Relaxed structures: P63/mmc Co(0001) on Fm-3m ScB12(111)

13 cells of Co(0001) on 3 of ScB12(111), with [7-5-20] along [1-21]; the film is strained by +1.9% and +1.9% in the plane and −2.1% along its normal. The learned potential PET-MAD placed the film on the substrate, for up to three pairs of terminations. DFT then relaxed up to 6 Å on each side of the interface, with the rest of the substrate held and the rest of the film rigid, and the same atoms of each slab alone.

The interface (B108Co78Sc9), relaxed in r2SCAN+rVV10:
195
Lattice="0 9.061 0 -7.8471 -4.5305 0 0 0 35.84" pbc="T T F"
B -6.025 -2.553 6.595
B -4.431 -2.547 6.586
B -7.836 0.598 6.589
B -2.605 0.598 6.589
B -7.046 1.983 6.586
B -3.41 1.978 6.595
B -1.815 1.983 6.586
B -5.22 5.128 6.589
B -0.794 6.508 6.595
Sc -5.238 -0.001 7.32
Sc -0.006 -0.001 7.32
Sc -2.622 4.53 7.32
B -6.985 -2.005 7.818
B -3.481 -2.002 7.819
B -7.843 -0.507 7.812
B -2.611 -0.507 7.812
B -6.097 2.529 7.819
B -4.369 2.526 7.818
B -0.865 2.529 7.819
B -5.227 4.023 7.812
B -1.753 7.056 7.818
B -6.966 -3.047 9.266
B -6.077 -1.516 9.276
B -4.388 -1.514 9.275
B -6.96 0.02 9.267
B -3.503 0.02 9.264
B -1.729 0.02 9.267
B -6.117 1.485 9.266
B -4.35 1.483 9.266
B -0.885 1.485 9.266
B -7.003 3.016 9.275
B -3.462 3.015 9.276
B -1.772 3.016 9.275
B -6.119 4.551 9.264
B -4.345 4.551 9.267
B -0.888 4.551 9.264
B -3.501 6.015 9.266
B -1.735 6.014 9.266
B -0.846 7.545 9.276
B -7.846 -2.53 10.709
B -6.965 -0.997 10.712
B -3.499 -0.999 10.71
B -1.733 -0.997 10.712
B -5.23 2 10.709
B -6.114 3.532 10.71
B -4.349 3.534 10.712
B -0.883 3.532 10.71
B -2.615 6.53 10.709
Sc -5.231 -3.02 11.389
Sc -2.616 1.51 11.389
Sc 0 6.041 11.389
B -6.117 -0.511 12.078
B -4.345 -0.512 12.078
B -0.886 -0.512 12.078
B -5.231 1.023 12.078
B 0 1.023 12.078
B -6.961 4.019 12.078
B -3.502 4.019 12.078
B -1.73 4.019 12.078
B -2.616 5.554 12.078
B -6.961 -2.996 13.524
B -6.117 -1.535 13.524
B -4.345 -1.535 13.524
B -7.003 0 13.524
B -3.459 0 13.524
B -1.772 0 13.524
B -6.117 1.535 13.524
B -4.345 1.535 13.524
B -0.886 1.535 13.524
B -6.961 2.996 13.524
B -3.502 2.996 13.524
B -1.73 2.996 13.524
B -6.075 4.53 13.524
B -4.388 4.531 13.524
B -0.844 4.53 13.524
B -3.502 6.065 13.524
B -1.73 6.065 13.524
B -0.886 7.526 13.524
B -5.309 -1 14.978
B -0.927 0.405 14.977
B -6.171 0.533 14.974
B -4.415 0.597 14.979
B -7.838 3.45 14.973
B -2.499 3.523 14.976
B -6.939 4.959 14.975
B -3.44 5.101 14.975
B -1.682 5.076 14.973
Sc -7.839 -1.332 15.564
Sc -5.391 2.937 15.569
Sc -2.465 7.457 15.56
B -2.265 2.47 16.345
B -5.934 5.291 16.347
B -5.526 -2.033 16.355
B -1.951 0.72 16.351
B -6.975 0.97 16.379
B -3.624 1.325 16.35
B -7.815 2.534 16.377
B -0.905 5.561 16.375
B -4.221 5.807 16.352
B -6.962 -2.872 17.427
B -4.227 -1.596 17.431
B -3.371 -0.049 17.419
B -0.885 1.629 17.414
B -3.578 2.943 17.411
B -4.49 4.46 17.424
B -7.034 -0.032 17.88
B -1.677 0.053 17.941
B -6.1 1.391 17.885
B -4.337 1.43 17.943
B -6.915 2.983 17.869
B -1.818 3.045 17.93
B -0.956 4.579 17.869
B -1.736 6.104 17.876
B -0.773 7.597 17.884
B -5.984 -1.496 17.971
B -6.169 4.609 17.956
B -3.521 5.929 17.966
Co -7.842 1.504 19.244
Co -6.625 -2.751 19.524
Co -4.294 -1.948 19.522
Co -3.502 0.378 19.526
Co -1.191 1.303 19.526
Co -3.145 2.848 19.522
Co -4.763 4.696 19.518
Co -6.008 -0.224 19.622
Co -5.457 2.221 19.634
Co -0.581 3.617 19.638
Co -7.259 3.96 19.621
Co -2.411 5.317 19.625
Co -1.808 7.751 19.633
Co -7.665 -3.694 21.518
Co -5.234 -3.019 21.483
Co -7.022 -1.313 21.498
Co -4.598 -0.579 21.521
Co -2.175 0.139 21.508
Co -6.469 1.174 21.504
Co -4.021 1.814 21.506
Co -1.648 2.579 21.51
Co -5.813 3.64 21.496
Co -3.435 4.271 21.519
Co -0.981 5.014 21.508
Co -2.86 6.737 21.5
Co -0.395 7.404 21.504
Co -6.628 -2.675 23.534
Co -4.224 -1.976 23.535
Co -6.023 -0.224 23.511
Co -3.609 0.463 23.529
Co -1.201 1.169 23.532
Co -5.426 2.211 23.505
Co -3.015 2.901 23.53
Co -0.593 3.604 23.506
Co -7.242 3.949 23.512
Co -4.819 4.656 23.534
Co -2.405 5.339 23.512
Co -1.803 7.783 23.507
Co -7.84 1.512 23.563
Co -7.64 -3.718 25.475
Co -7.036 -1.278 25.475
Co -4.622 -0.581 25.475
Co -2.207 0.116 25.475
Co -6.432 1.161 25.475
Co -4.018 1.858 25.475
Co -1.603 2.555 25.475
Co -5.829 3.601 25.475
Co -3.414 4.298 25.475
Co -1 4.995 25.475
Co -5.225 6.04 25.475
Co -2.811 6.737 25.475
Co -0.396 7.434 25.475
Co -6.634 -2.672 27.435
Co -4.219 -1.975 27.435
Co -6.03 -0.233 27.435
Co -3.616 0.464 27.435
Co -1.201 1.161 27.435
Co -7.841 1.51 27.435
Co -5.426 2.207 27.435
Co -3.012 2.904 27.435
Co -0.597 3.601 27.435
Co -7.237 3.949 27.435
Co -4.823 4.646 27.435
Co -2.408 5.343 27.435
Co -1.805 7.783 27.435
Co -7.64 -3.718 29.394
Co -7.036 -1.278 29.394
Co -4.622 -0.581 29.394
Co -2.207 0.116 29.394
Co -6.432 1.161 29.394
Co -4.018 1.858 29.394
Co -1.603 2.555 29.394
Co -5.829 3.601 29.394
Co -3.414 4.298 29.394
Co -1 4.995 29.394
Co -5.225 6.04 29.394
Co -2.811 6.737 29.394
Co -0.396 7.434 29.394

The strained slab of P63/mmc Co(0001) alone (Co78), relaxed in r2SCAN+rVV10:
78
Lattice="0 9.061 0 -7.8471 -4.5305 0 0 0 23.04" pbc="T T F"
Co -6.639 -2.673 6.617
Co -4.225 -1.976 6.617
Co -6.036 -0.234 6.617
Co -3.621 0.463 6.617
Co -1.207 1.16 6.617
Co -5.432 2.205 6.617
Co -3.017 2.903 6.617
Co -0.603 3.599 6.617
Co -7.243 3.948 6.617
Co -4.828 4.645 6.617
Co -2.414 5.342 6.617
Co 0.001 6.039 6.617
Co -1.81 7.782 6.617
Co -7.652 -3.722 8.514
Co -7.049 -1.282 8.514
Co -4.634 -0.585 8.514
Co -2.22 0.111 8.514
Co -6.445 1.157 8.514
Co -4.03 1.854 8.514
Co -1.616 2.551 8.514
Co -5.841 3.596 8.514
Co -3.427 4.294 8.514
Co -1.012 4.99 8.514
Co -5.238 6.036 8.514
Co -2.823 6.733 8.514
Co -0.409 7.43 8.514
Co -6.635 -2.674 10.554
Co -4.22 -1.977 10.554
Co -6.031 -0.234 10.554
Co -3.616 0.463 10.554
Co -1.202 1.16 10.554
Co -7.842 1.508 10.554
Co -5.427 2.206 10.554
Co -3.013 2.902 10.554
Co -0.598 3.6 10.554
Co -7.238 3.948 10.554
Co -4.824 4.645 10.554
Co -2.409 5.342 10.554
Co -1.806 7.782 10.554
Co -7.645 -3.72 12.5
Co -7.041 -1.281 12.5
Co -4.627 -0.584 12.5
Co -2.212 0.113 12.5
Co -6.438 1.159 12.5
Co -4.023 1.856 12.5
Co -1.609 2.553 12.5
Co -5.834 3.598 12.5
Co -3.42 4.295 12.5
Co -1.005 4.992 12.5
Co -5.23 6.038 12.5
Co -2.816 6.735 12.5
Co -0.401 7.432 12.5
Co -6.639 -2.675 14.459
Co -4.224 -1.978 14.459
Co -6.035 -0.235 14.459
Co -3.621 0.462 14.459
Co -1.206 1.159 14.459
Co -7.846 1.507 14.459
Co -5.431 2.204 14.459
Co -3.017 2.901 14.459
Co -0.603 3.598 14.459
Co -7.242 3.947 14.459
Co -4.828 4.644 14.459
Co -2.413 5.341 14.459
Co -1.81 7.78 14.459
Co -7.645 -3.72 16.419
Co -7.041 -1.281 16.419
Co -4.627 -0.584 16.419
Co -2.212 0.113 16.419
Co -6.438 1.159 16.419
Co -4.023 1.856 16.419
Co -1.609 2.553 16.419
Co -5.834 3.598 16.419
Co -3.42 4.295 16.419
Co -1.005 4.992 16.419
Co -5.23 6.038 16.419
Co -2.816 6.735 16.419
Co -0.401 7.432 16.419

The interface (B108Co78Sc9), relaxed in r2SCAN+rVV10:
195
Lattice="0 9.061 0 -7.8471 -4.5305 0 0 0 36" pbc="T T F"
B -7.326 -3.24 6.519
B -3.848 -0.215 6.515
B -4.71 1.291 6.519
B -6.464 4.315 6.515
B -1.232 4.315 6.515
B -2.094 5.821 6.519
B -4.644 -1.71 6.843
B -6.412 1.319 6.819
B -1.181 1.319 6.819
B -7.26 2.821 6.843
B -2.028 2.821 6.843
B -3.796 5.85 6.819
B -6.408 -1.842 6.89
B -7.407 -0.118 6.875
B -2.176 -0.118 6.875
B -3.792 2.688 6.89
B -4.791 4.413 6.875
B -1.176 7.219 6.89
B -7.804 -2.543 8.136
B -3.474 -0.929 8.143
B -5.189 1.988 8.136
B -6.09 3.602 8.143
B -0.858 3.602 8.143
B -2.573 6.518 8.136
B -6.977 -1.014 8.275
B -4.362 3.516 8.275
B -1.746 8.047 8.275
Sc -2.629 1.498 8.995
Sc -5.245 6.028 8.995
Sc -0.014 6.028 8.995
B -7.844 -3.502 9.555
B -6.098 -0.507 9.603
B -4.333 -0.486 9.557
B -5.228 1.028 9.555
B -6.949 4.044 9.557
B -3.482 4.024 9.603
B -1.717 4.044 9.557
B -2.613 5.559 9.555
B -0.867 8.554 9.603
B -6.961 -2.996 11.018
B -6.117 -1.535 11.018
B -4.345 -1.535 11.018
B -7.003 0 11.018
B -3.459 0 11.018
B -1.772 0 11.018
B -6.117 1.535 11.018
B -4.345 1.535 11.018
B -0.886 1.535 11.018
B -6.961 2.996 11.018
B -3.502 2.996 11.018
B -1.73 2.996 11.018
B -6.075 4.53 11.018
B -4.388 4.531 11.018
B -0.844 4.53 11.018
B -3.502 6.065 11.018
B -1.73 6.065 11.018
B -0.886 7.526 11.018
B -6.961 -4.019 12.465
B -5.231 -1.023 12.465
B -6.117 0.511 12.465
B -4.345 0.512 12.465
B -0.886 0.512 12.465
B -2.616 3.508 12.465
B -3.502 5.042 12.465
B -1.73 5.042 12.465
B 0 8.038 12.465
Sc -2.616 -1.51 13.153
Sc -5.231 3.02 13.153
Sc 0 3.02 13.153
B -5.331 -1.998 13.81
B -1.807 0.901 13.844
B -3.556 1.122 13.847
B -2.488 2.528 13.844
B -6.059 5.461 13.808
B -4.308 5.628 13.801
B -6.917 1.06 13.888
B -0.862 5.475 13.889
B -0.06 7.089 13.896
B -6.994 -2.949 15.136
B -4.311 -1.492 15.132
B -3.425 -0.042 15.117
B -0.853 1.617 15.096
B -3.577 3.012 15.105
B -4.399 4.509 15.13
B -6.103 -1.439 15.296
B -7.028 -0.008 15.329
B -6.149 4.532 15.298
B -3.461 6.035 15.293
B -1.746 6.116 15.321
B -6.046 1.483 15.413
B -6.936 3.021 15.357
B -0.953 4.524 15.409
B -0.86 7.657 15.406
B -1.672 0.121 15.493
B -4.313 1.419 15.491
B -1.871 3.05 15.482
B -4.413 -2.396 16.638
B -1.612 1.665 16.638
B -3.23 2.336 16.648
B -5.144 5.084 16.633
B -6.16 -2.548 16.656
B -2.984 0.583 16.669
B -6.897 1.997 16.894
B -0.079 5.029 16.868
B -0.869 6.651 16.864
Sc -5.421 -0.131 17.317
Sc -7.622 4.513 17.317
Sc -2.656 4.795 17.289
B -6.97 -2.128 18.103
B -3.704 -1.898 18.086
B -3.065 -0.342 18.132
B -0.793 2.117 18.061
B -3.998 2.912 18.059
B -0.212 3.835 18.15
B -5.076 4.204 18.072
B -5.801 2.593 18.178
B -1.858 7.258 18.152
Co -5.277 -2.833 19.53
Co -1.736 2.918 19.641
Co -2.124 0.421 19.727
Co -3.634 4.394 19.741
Co -7.706 -3.353 19.76
Co -4.516 -0.489 19.761
Co -6.492 1.4 19.811
Co -4.154 1.904 19.76
Co -6.06 3.87 19.846
Co -1.019 5.187 19.76
Co -0.517 7.66 19.792
Co -6.951 -0.983 19.862
Co -2.836 6.795 19.884
Co -5.646 -1.411 21.747
Co -3.217 -0.668 21.717
Co -0.821 0.013 21.729
Co -7.543 0.354 21.739
Co -5.123 0.982 21.741
Co -2.686 1.773 21.669
Co -0.318 2.493 21.682
Co -6.916 2.767 21.75
Co -4.527 3.443 21.702
Co -2.127 4.229 21.69
Co -6.321 5.285 21.708
Co -3.95 5.899 21.709
Co -1.445 6.628 21.761
Co -7.696 -3.442 23.734
Co -7.078 -1.02 23.724
Co -2.266 0.389 23.73
Co -4.072 2.11 23.72
Co -1.66 2.82 23.733
Co -5.889 3.871 23.726
Co -3.471 4.549 23.732
Co -2.881 6.987 23.722
Co -5.278 -2.763 23.78
Co -4.671 -0.323 23.752
Co -6.488 1.423 23.76
Co -1.057 5.251 23.758
Co -0.465 7.708 23.759
Co -5.692 -1.372 25.694
Co -3.278 -0.675 25.694
Co -0.863 0.022 25.694
Co -7.503 0.37 25.694
Co -5.088 1.067 25.694
Co -2.674 1.764 25.694
Co -0.259 2.461 25.694
Co -6.899 2.81 25.694
Co -4.485 3.507 25.694
Co -2.07 4.204 25.694
Co -6.296 5.249 25.694
Co -3.881 5.946 25.694
Co -1.467 6.643 25.694
Co -7.704 -3.463 27.653
Co -5.29 -2.766 27.653
Co -7.1 -1.024 27.653
Co -4.686 -0.327 27.653
Co -2.271 0.37 27.653
Co -6.497 1.416 27.653
Co -4.082 2.113 27.653
Co -1.668 2.81 27.653
Co -5.893 3.855 27.653
Co -3.479 4.552 27.653
Co -1.064 5.249 27.653
Co -2.875 6.992 27.653
Co -0.461 7.689 27.653
Co -5.692 -1.372 29.613
Co -3.278 -0.675 29.613
Co -0.863 0.022 29.613
Co -7.503 0.37 29.613
Co -5.088 1.067 29.613
Co -2.674 1.764 29.613
Co -0.259 2.461 29.613
Co -6.899 2.81 29.613
Co -4.485 3.507 29.613
Co -2.07 4.204 29.613
Co -6.296 5.249 29.613
Co -3.881 5.946 29.613
Co -1.467 6.643 29.613
